Relaxed structures from a DFT study of In on Al's site at the threading mixed (a+c) dislocation in AlN (P63mc)

They can include metastable forms and reference structures, such as a clean host or a free molecule. Learned potentials proposed many of the starting structures, and made any amorphous part.

The defect in the dipole's cell (Al335InN336), relaxed in r2SCAN:
672
Lattice="18.421 -18.8895 1.8583 18.7425 18.8895 -2.6399 0 0 9.9566" pbc="T T T"
N 16.712 11.743 -1.471
N 22.893 11.657 -1.548
Al 27.485 7.236 -1.41
N 19.832 11.699 -1.426
Al 25.936 9.855 -1.271
N 21.56 14.377 -1.279
N 15.325 14.503 -1.323
Al 13.501 9.938 -1.152
N 18.478 14.421 -1.236
Al 24.432 7.21 -1.082
Al 26.066 4.581 -1.045
Al 15.112 7.202 -0.999
Al 22.874 9.873 -1.002
Al 24.461 12.521 -1.021
N 20.39 17.099 -0.971
N 17.308 17.157 -0.957
Al 18.259 7.214 -0.885
Al 21.366 7.203 -0.912
Al 16.656 9.92 -0.941
Al 19.786 9.896 -0.892
Al 15.148 12.654 -0.922
Al 27.89 2.032 -0.766
Al 16.834 4.514 -0.798
Al 19.957 4.519 -0.769
Al 23.034 4.521 -0.842
Al 18.303 12.6 -0.79
Al 21.407 12.57 -0.822
Al 31.405 1.256 -0.665
Al 24.844 1.852 -0.672
Al 34.502 1.001 -0.635
Al 18.68 1.819 -0.578
Al 21.766 1.819 -0.602
Al 16.963 15.336 -0.586
Al 20.074 15.285 -0.571
Al 29.581 -0.488 -0.521
Al 23.585 -0.878 -0.381
Al 26.663 -0.804 -0.387
N 31.87 4.678 -0.304
Al 18.905 18.012 -0.268
Al 25.453 -3.561 -0.112
Al 9.441 0.451 -0.072
Al 33.413 3.711 -0.092
N 7.096 4.411 -0.014
N 30.448 -4.241 0.143
Al 6.553 0.776 0.055
Al 3.497 0.867 0.064
Al 27.194 -6.247 0.18
Al 13.179 -3.685 0.235
Al 28.654 -3.454 0.174
N 28.978 4.643 0.328
N 8.835 7.094 0.303
Al 5.431 3.536 0.389
N 10.376 4.267 0.481
N 27.437 7.251 0.47
N 10.404 9.904 0.451
Al 30.379 -6.134 0.566
N 8.718 -4.67 0.632
Al 8.621 3.431 0.602
N 25.896 9.881 0.613
Al 11.767 -6.376 0.708
Al 30.548 3.877 0.73
Al 7.194 6.204 0.701
N 11.966 7.112 0.653
N 7.172 -7.277 0.79
N 26.051 4.56 0.835
N 24.412 7.211 0.805
N 13.524 9.936 0.764
N 32.642 -1.58 0.933
Al 29.015 6.402 0.887
N 15.128 7.19 0.913
N 22.849 9.889 0.89
N 24.411 12.56 0.866
Al 10.256 -9.022 0.976
Al 10.273 -3.879 0.999
N 13.679 4.409 0.964
Al 10.363 6.121 1.043
N 18.269 7.209 1.019
N 21.364 7.201 0.984
Al 27.47 9.007 1.04
N 16.665 9.926 0.967
N 19.779 9.905 1.007
N 15.16 12.671 0.985
Al 32.207 -3.42 1.094
N 27.937 1.954 1.117
N 16.855 4.494 1.11
N 19.973 4.506 1.131
N 23.042 4.508 1.05
N 18.288 12.621 1.113
N 21.373 12.597 1.074
Al 8.744 -6.418 1.202
N 5.821 -4.577 1.166
N 31.424 1.383 1.23
N 24.867 1.826 1.226
Al 11.938 8.969 1.195
N 34.501 1.038 1.268
N 12.501 1.609 1.329
N 15.606 1.761 1.314
N 18.701 1.8 1.324
N 21.788 1.802 1.299
Al 25.98 6.347 1.308
N 20.022 15.321 1.328
N 16.916 15.36 1.315
N 29.551 -0.535 1.353
Al 27.619 3.746 1.392
Al 13.557 6.256 1.418
Al 24.407 8.985 1.37
Al 13.524 11.773 1.359
N 7.794 -1.972 1.498
N 20.521 -0.908 1.532
N 23.6 -0.899 1.517
N 26.659 -0.833 1.505
Al 12.161 3.437 1.541
Al 22.926 6.306 1.544
Al 15.078 9.019 1.46
Al 22.91 11.652 1.541
N 4.726 -1.837 1.605
N 11.319 -1.335 1.632
N 14.352 -0.998 1.635
N 17.438 -0.92 1.569
Al 34.266 -0.796 1.617
Al 24.612 3.634 1.641
Al 16.714 6.313 1.598
Al 19.838 6.311 1.635
Al 18.221 9.013 1.584
Al 21.331 8.99 1.554
Al 16.694 11.727 1.603
N 18.855 18.051 1.629
N 22.324 -14.389 1.712
N 19.209 -14.337 1.728
Al 7.383 -3.752 1.728
N 22.335 -3.618 1.732
Al 15.322 3.581 1.718
Al 19.829 11.687 1.653
Al 15.259 14.463 1.693
N 19.24 -3.615 1.754
N 25.458 -3.592 1.79
Al 31.312 -0.513 1.759
N 9.414 0.482 1.791
Al 18.45 3.613 1.776
Al 21.547 3.611 1.753
N 33.387 3.786 1.778
Al 18.448 14.393 1.827
Al 21.545 14.355 1.803
Al 18.844 -17.975 1.949
N 16.153 -14.268 1.886
N 20.932 -11.687 1.873
N 24.079 -11.738 1.931
N 22.547 -9.021 1.935
N 20.937 -6.318 1.876
N 24.061 -6.323 1.914
N 16.173 -3.636 1.864
N 6.56 0.815 1.945
Al 23.37 0.919 1.938
Al 26.469 1.001 1.877
Al 29.575 1.382 1.914
N 17.835 -11.644 1.973
N 19.429 -8.992 1.959
N 17.842 -6.309 1.962
Al 4.395 -3.646 1.981
N 28.617 -3.466 2.047
Al 14.128 0.832 2.01
N 3.512 0.895 1.962
Al 17.197 0.897 1.991
Al 20.281 0.906 1.975
Al 33.038 2.004 2.032
N 16.342 -8.981 2.131
N 25.691 -9.031 2.055
N 27.209 -6.268 2.087
N 13.153 -3.761 2.101
Al 17.282 17.121 2.113
Al 20.363 17.072 2.103
Al 20.733 -15.296 2.215
N 14.767 -11.608 2.247
N 14.778 -6.343 2.185
Al 19.015 -1.803 2.209
Al 22.097 -1.8 2.183
Al 25.186 -1.762 2.192
Al 28.275 -1.615 2.208
Al 11.173 0.52 2.177
Al 17.666 -15.253 2.297
Al 15.946 -1.826 2.283
Al 9.486 -1.488 2.333
Al 6.343 -1.02 2.279
Al 3.243 -0.925 2.337
N 5.452 3.57 2.296
Al 22.473 -12.618 2.425
N 13.267 -8.975 2.448
Al 20.809 -4.508 2.377
Al 23.92 -4.499 2.396
Al 12.899 -1.971 2.395
Al 19.374 -12.58 2.452
Al 20.982 -9.903 2.512
Al 19.404 -7.2 2.525
Al 22.503 -7.213 2.494
N 30.404 -6.17 2.474
Al 17.739 -4.507 2.454
Al 27.072 -4.423 2.542
N 8.635 3.434 2.493
N 30.415 3.711 2.499
Al 16.318 -12.534 2.642
Al 17.9 -9.879 2.619
Al 24.103 -9.933 2.556
Al 25.641 -7.2 2.598
N 11.716 -6.345 2.587
Al 8.192 1.591 2.65
N 7.22 6.219 2.61
N 11.725 -11.599 2.667
Al 27.243 -9.954 2.747
Al 16.344 -7.204 2.693
Al 14.719 -4.553 2.654
Al 5.111 1.741 2.657
Al 2.029 1.801 2.661
N 10.146 -3.663 2.77
Al 31.96 4.608 2.809
N 28.957 6.363 2.767
Al 14.84 -9.856 2.88
N 10.205 -8.998 2.856
Al 28.788 -7.137 2.855
N 27.424 8.981 2.923
Al 13.295 -12.483 3.038
Al 13.297 -7.211 3.01
N 32.154 -3.443 2.995
Al 7.098 4.371 3.048
N 10.418 6.121 2.966
N 8.689 -6.364 3.081
Al 11.705 -4.557 3.103
Al 30.401 -4.325 3.059
N 11.972 8.957 3.113
N 25.927 6.314 3.194
Al 11.788 -9.856 3.265
N 27.522 3.674 3.256
N 13.585 6.24 3.328
N 24.37 8.968 3.259
N 13.554 11.787 3.267
Al 10.263 -7.25 3.45
N 12.143 3.447 3.433
Al 29.089 4.62 3.445
N 22.887 6.283 3.438
Al 8.803 7.08 3.363
N 15.097 9.017 3.371
N 21.313 8.983 3.45
N 22.894 11.657 3.43
N 34.223 -0.766 3.505
N 24.548 3.595 3.532
N 16.711 6.299 3.503
N 19.814 6.295 3.535
N 18.22 9.013 3.487
Al 10.366 9.892 3.518
N 16.708 11.749 3.513
N 7.283 -3.667 3.594
N 31.286 -0.529 3.631
N 15.3 3.56 3.624
Al 10.42 4.294 3.566
Al 27.486 7.236 3.569
N 19.833 11.698 3.553
N 15.352 14.519 3.625
Al 8.837 -4.628 3.75
N 18.417 3.587 3.68
N 21.5 3.581 3.652
Al 11.948 7.122 3.714
Al 25.937 9.855 3.707
N 18.492 14.419 3.733
N 21.565 14.376 3.697
N 23.32 0.882 3.84
N 26.419 0.96 3.779
N 29.53 1.327 3.804
Al 13.5 9.942 3.827
N 18.855 -17.947 3.85
Al 7.219 -7.26 3.887
N 4.326 -3.6 3.873
N 14.101 0.797 3.906
N 17.161 0.863 3.891
N 20.237 0.873 3.876
N 33.023 2.05 3.911
Al 26.064 4.582 3.933
Al 24.432 7.21 3.896
Al 32.62 -1.663 3.967
Al 13.655 4.451 4.025
Al 15.112 7.203 3.978
Al 16.654 9.922 4.037
Al 22.874 9.873 3.976
Al 24.461 12.521 3.957
Al 15.137 12.662 4.049
N 20.393 17.1 4.005
N 17.313 17.164 4.022
N 20.747 -15.27 4.117
N 18.973 -1.837 4.108
N 22.056 -1.833 4.084
N 25.147 -1.798 4.094
N 28.23 -1.663 4.095
N 11.154 0.55 4.052
Al 23.032 4.522 4.136
Al 18.258 7.215 4.093
Al 21.365 7.203 4.067
Al 19.786 9.895 4.086
N 17.668 -15.224 4.192
N 15.904 -1.865 4.179
N 9.428 -1.383 4.235
N 6.285 -0.966 4.182
N 3.187 -0.88 4.237
Al 27.886 2.033 4.208
Al 16.834 4.514 4.18
Al 19.956 4.519 4.209
Al 18.305 12.6 4.187
Al 21.408 12.57 4.155
N 19.372 -12.561 4.348
N 22.484 -12.597 4.327
Al 5.834 -4.599 4.263
N 17.694 -4.536 4.347
N 20.774 -4.531 4.276
N 23.891 -4.522 4.302
N 12.88 -2.026 4.274
Al 34.486 0.985 4.332
Al 31.399 1.247 4.305
Al 24.838 1.856 4.304
N 20.975 -9.896 4.412
N 19.377 -7.21 4.421
N 22.49 -7.222 4.398
N 27.036 -4.46 4.44
Al 12.502 1.675 4.4
Al 15.589 1.792 4.389
Al 18.678 1.819 4.4
Al 21.763 1.821 4.377
Al 17.013 15.341 4.397
Al 20.086 15.285 4.406
N 16.301 -12.512 4.528
N 17.878 -9.872 4.511
N 24.11 -9.929 4.463
N 25.641 -7.216 4.51
N 14.656 -4.589 4.538
Al 29.565 -0.487 4.467
N 8.141 1.654 4.541
Al 17.371 -17.035 4.576
N 16.301 -7.217 4.582
Al 7.741 -2.046 4.597
Al 17.42 -0.895 4.647
Al 20.498 -0.889 4.61
Al 23.574 -0.876 4.596
Al 26.635 -0.788 4.588
N 1.983 1.843 4.56
N 5.069 1.787 4.556
N 27.264 -9.971 4.664
Al 4.695 -1.869 4.682
Al 11.29 -1.214 4.727
Al 14.338 -0.954 4.711
N 31.873 4.677 4.675
Al 18.915 18.016 4.71
Al 19.245 -14.371 4.81
Al 22.344 -14.418 4.786
N 14.801 -9.862 4.766
N 28.795 -7.177 4.764
Al 19.225 -3.597 4.834
Al 22.309 -3.6 4.808
N 13.251 -12.501 4.916
N 13.24 -7.238 4.894
N 30.208 -4.37 4.907
Al 16.171 -3.609 4.95
Al 25.415 -3.565 4.866
Al 9.44 0.451 4.907
Al 33.413 3.705 4.885
Al 16.212 -14.309 4.978
Al 24.073 -11.751 5
Al 20.946 -11.7 4.951
Al 19.44 -8.99 5.041
Al 22.541 -9.019 5.009
Al 17.847 -6.297 5.045
Al 20.928 -6.306 4.954
Al 24.038 -6.308 4.985
N 11.621 -4.636 4.971
Al 28.557 -3.455 5.005
Al 6.551 0.776 5.033
Al 3.494 0.866 5.042
N 7.094 4.41 4.964
Al 17.87 -11.659 5.059
N 11.741 -9.879 5.147
Al 25.67 -9.032 5.122
Al 16.37 -8.979 5.22
Al 27.173 -6.252 5.153
Al 13.179 -3.684 5.213
Al 14.824 -11.63 5.341
N 10.205 -7.281 5.329
Al 14.799 -6.323 5.279
N 28.982 4.644 5.306
N 8.832 7.09 5.281
Al 5.429 3.535 5.367
N 27.438 7.25 5.448
N 10.394 9.89 5.436
Al 13.311 -8.987 5.543
Al 30.322 -6.174 5.479
N 10.376 4.265 5.459
N 8.719 -4.67 5.61
Al 8.62 3.43 5.581
N 11.967 7.109 5.632
N 25.897 9.881 5.591
Al 11.768 -6.376 5.687
Al 30.553 3.872 5.704
Al 7.193 6.202 5.68
N 13.53 9.929 5.744
Al 11.786 -11.626 5.766
N 7.172 -7.277 5.768
N 26.05 4.562 5.813
N 24.412 7.212 5.783
N 24.412 12.559 5.844
N 32.665 -1.516 5.882
N 13.679 4.408 5.943
Al 29.017 6.401 5.864
N 15.129 7.187 5.891
N 16.665 9.926 5.944
N 22.85 9.888 5.868
Al 10.256 -9.023 5.954
Al 10.274 -3.879 5.977
N 23.041 4.51 6.028
Al 10.363 6.12 6.021
N 18.268 7.209 5.997
N 21.363 7.201 5.962
Al 27.471 9.007 6.018
N 19.779 9.905 5.985
N 15.156 12.688 5.962
N 5.823 -4.577 6.143
N 27.935 1.96 6.093
N 16.855 4.493 6.088
N 19.972 4.506 6.109
N 18.291 12.623 6.09
N 21.375 12.597 6.052
Al 8.744 -6.418 6.18
Al 32.489 -3.293 6.227
N 34.506 1.057 6.239
N 31.425 1.402 6.202
N 24.863 1.831 6.204
Al 11.938 8.965 6.171
N 29.555 -0.515 6.34
N 12.501 1.608 6.307
N 15.606 1.76 6.293
N 18.7 1.8 6.303
N 21.786 1.803 6.277
Al 25.98 6.348 6.286
Al 24.407 8.985 6.348
Al 13.52 11.766 6.336
N 20.036 15.322 6.306
N 16.963 15.365 6.299
Al 27.62 3.75 6.367
Al 13.557 6.255 6.396
Al 15.08 9.015 6.439
N 17.327 -16.995 6.472
N 7.794 -1.971 6.476
N 17.436 -0.92 6.548
N 20.518 -0.908 6.511
N 23.593 -0.896 6.495
N 26.636 -0.809 6.48
Al 12.161 3.437 6.519
Al 22.926 6.307 6.522
Al 21.332 8.989 6.532
Al 22.911 11.651 6.519
N 4.727 -1.837 6.583
N 11.319 -1.335 6.61
N 14.351 -0.998 6.614
Al 34.293 -0.763 6.601
Al 24.611 3.638 6.62
Al 16.715 6.312 6.576
Al 19.838 6.311 6.613
Al 18.222 9.013 6.562
Al 16.694 11.726 6.576
Al 19.831 11.685 6.631
N 18.872 18.057 6.607
N 22.322 -14.39 6.69
N 19.206 -14.339 6.706
Al 7.385 -3.752 6.706
N 19.237 -3.615 6.733
N 22.328 -3.617 6.712
Al 31.318 -0.484 6.738
Al 15.322 3.581 6.696
Al 21.547 3.612 6.731
Al 15.343 14.455 6.738
N 16.172 -3.636 6.843
N 25.433 -3.585 6.774
N 9.414 0.483 6.769
Al 18.45 3.613 6.755
N 33.387 3.791 6.757
Al 18.475 14.39 6.819
Al 21.553 14.354 6.783
Al 18.837 -17.978 6.926
N 16.151 -14.271 6.863
N 20.931 -11.688 6.851
N 24.078 -11.739 6.91
N 19.429 -8.993 6.938
N 22.547 -9.021 6.913
N 17.841 -6.31 6.94
N 20.935 -6.318 6.855
N 24.057 -6.321 6.892
N 28.485 -3.395 6.878
N 6.56 0.816 6.923
N 3.513 0.896 6.94
Al 23.368 0.921 6.917
Al 26.465 1.016 6.858
Al 29.579 1.406 6.897
N 17.835 -11.646 6.951
N 25.691 -9.031 7.034
Al 4.398 -3.646 6.959
Al 14.127 0.832 6.989
Al 17.196 0.897 6.97
Al 20.28 0.906 6.954
Al 33.041 2.012 7.014
N 16.342 -8.981 7.11
N 27.207 -6.257 7.068
N 13.152 -3.761 7.08
Al 17.306 17.129 7.099
Al 20.374 17.073 7.084
Al 20.731 -15.297 7.193
N 14.768 -11.609 7.225
N 14.778 -6.343 7.163
Al 19.014 -1.803 7.188
Al 22.094 -1.799 7.162
Al 25.178 -1.755 7.172
Al 28.248 -1.579 7.155
Al 11.173 0.52 7.155
Al 17.662 -15.258 7.273
Al 15.946 -1.826 7.262
Al 9.486 -1.488 7.311
Al 6.345 -1.02 7.257
Al 3.246 -0.925 7.315
N 5.452 3.571 7.274
Al 19.373 -12.581 7.43
Al 22.473 -12.619 7.403
N 13.267 -8.975 7.427
N 30.397 -6.28 7.387
Al 17.737 -4.508 7.432
Al 20.805 -4.508 7.356
Al 23.911 -4.498 7.377
Al 12.899 -1.971 7.374
Al 20.982 -9.904 7.491
Al 24.102 -9.932 7.534
Al 19.403 -7.201 7.503
Al 22.502 -7.214 7.472
Al 27.052 -4.406 7.511
N 8.635 3.436 7.471
N 30.412 3.707 7.476
Al 16.318 -12.537 7.62
N 11.726 -11.599 7.645
Al 17.9 -9.88 7.597
Al 25.641 -7.198 7.573
N 11.716 -6.345 7.565
Al 14.718 -4.554 7.632
Al 8.192 1.592 7.628
Al 5.112 1.742 7.635
Al 2.031 1.803 7.639
N 7.222 6.223 7.589
Al 27.238 -9.96 7.729
Al 16.344 -7.204 7.671
N 10.146 -3.663 7.748
N 28.957 6.363 7.745
N 10.206 -8.998 7.835
Al 28.783 -7.154 7.832
Al 31.957 4.609 7.787
Al 14.84 -9.856 7.858
In 30.316 -4.178 7.899
N 10.418 6.123 7.944
N 27.424 8.981 7.901
Al 13.296 -12.485 8.016
Al 13.297 -7.211 7.989
N 32.376 -3.307 8.048
Al 7.099 4.374 8.027
N 8.689 -6.364 8.059
Al 11.705 -4.557 8.081
N 11.975 8.958 8.089
Al 11.789 -9.856 8.243
N 27.522 3.672 8.233
N 25.928 6.314 8.172
N 24.37 8.968 8.237
N 13.585 6.241 8.307
Al 8.806 7.086 8.343
N 15.099 9.016 8.35
N 13.557 11.787 8.256
Al 10.263 -7.251 8.428
N 12.142 3.447 8.411
Al 29.088 4.619 8.424
N 22.887 6.282 8.417
N 21.313 8.983 8.428
N 34.263 -0.732 8.491
N 24.55 3.593 8.512
Al 10.42 4.295 8.544
N 16.712 6.299 8.482
N 19.815 6.294 8.513
N 18.221 9.012 8.465
Al 10.382 9.91 8.496
N 7.285 -3.667 8.571
N 31.313 -0.517 8.609
N 15.301 3.56 8.603
N 21.502 3.58 8.63
Al 8.838 -4.628 8.728
N 18.418 3.587 8.658
Al 11.948 7.124 8.692
N 18.856 -17.944 8.828
N 23.325 0.88 8.818
N 26.429 0.955 8.762
N 29.538 1.33 8.787
Al 7.22 -7.26 8.865
N 4.331 -3.6 8.85
N 14.101 0.797 8.884
N 17.162 0.863 8.869
N 20.239 0.872 8.855
N 33.03 2.056 8.895
Al 32.681 -1.601 8.995
N 11.155 0.55 9.03
Al 13.655 4.452 9.003
N 20.748 -15.269 9.095
N 18.976 -1.837 9.087
N 22.064 -1.833 9.064
N 25.165 -1.798 9.075
N 28.266 -1.687 9.064
N 17.669 -15.22 9.168
Al 5.838 -4.6 9.241
N 15.906 -1.865 9.158
N 9.429 -1.384 9.213
N 6.287 -0.966 9.16
N 3.193 -0.879 9.215
N 19.372 -12.559 9.326
N 22.485 -12.595 9.306
N 17.697 -4.535 9.326
N 20.783 -4.53 9.256
N 23.918 -4.519 9.285
N 12.88 -2.026 9.252
N 20.977 -9.895 9.39
N 24.114 -9.925 9.441
N 19.379 -7.209 9.399
N 22.497 -7.219 9.376
N 27.133 -4.437 9.438
Al 12.503 1.675 9.378
Al 15.59 1.791 9.367
N 16.301 -12.51 9.506
N 17.879 -9.871 9.489
N 25.657 -7.206 9.487
N 14.657 -4.589 9.516
N 8.142 1.655 9.519
N 1.988 1.845 9.538
N 5.071 1.788 9.534
Al 17.376 -17.028 9.555
N 27.271 -9.958 9.646
N 16.302 -7.217 9.56
Al 7.742 -2.046 9.575
Al 17.422 -0.896 9.625
Al 20.503 -0.89 9.589
N 14.801 -9.862 9.744
Al 4.699 -1.869 9.661
Al 11.291 -1.214 9.706
Al 14.339 -0.955 9.69
Al 19.246 -14.369 9.788
Al 22.345 -14.417 9.764
N 28.838 -7.131 9.756
Al 19.229 -3.597 9.812
Al 22.322 -3.599 9.786
N 13.25 -12.5 9.894
Al 20.947 -11.698 9.93
N 13.24 -7.238 9.873
Al 20.931 -6.305 9.932
N 11.621 -4.636 9.949
Al 16.173 -3.609 9.928
Al 16.213 -14.306 9.957
Al 17.871 -11.658 10.038
Al 24.075 -11.748 9.978
Al 19.441 -8.99 10.019
Al 22.543 -9.017 9.988
Al 17.848 -6.296 10.024
Al 24.047 -6.306 9.965
N 11.741 -9.878 10.125
Al 25.674 -9.027 10.102
Al 16.37 -8.979 10.198
Al 14.823 -11.63 10.319
N 10.205 -7.281 10.307
Al 14.8 -6.323 10.258
Al 13.311 -8.987 10.521
Al 11.786 -11.625 10.744
N 17.337 -16.986 11.452
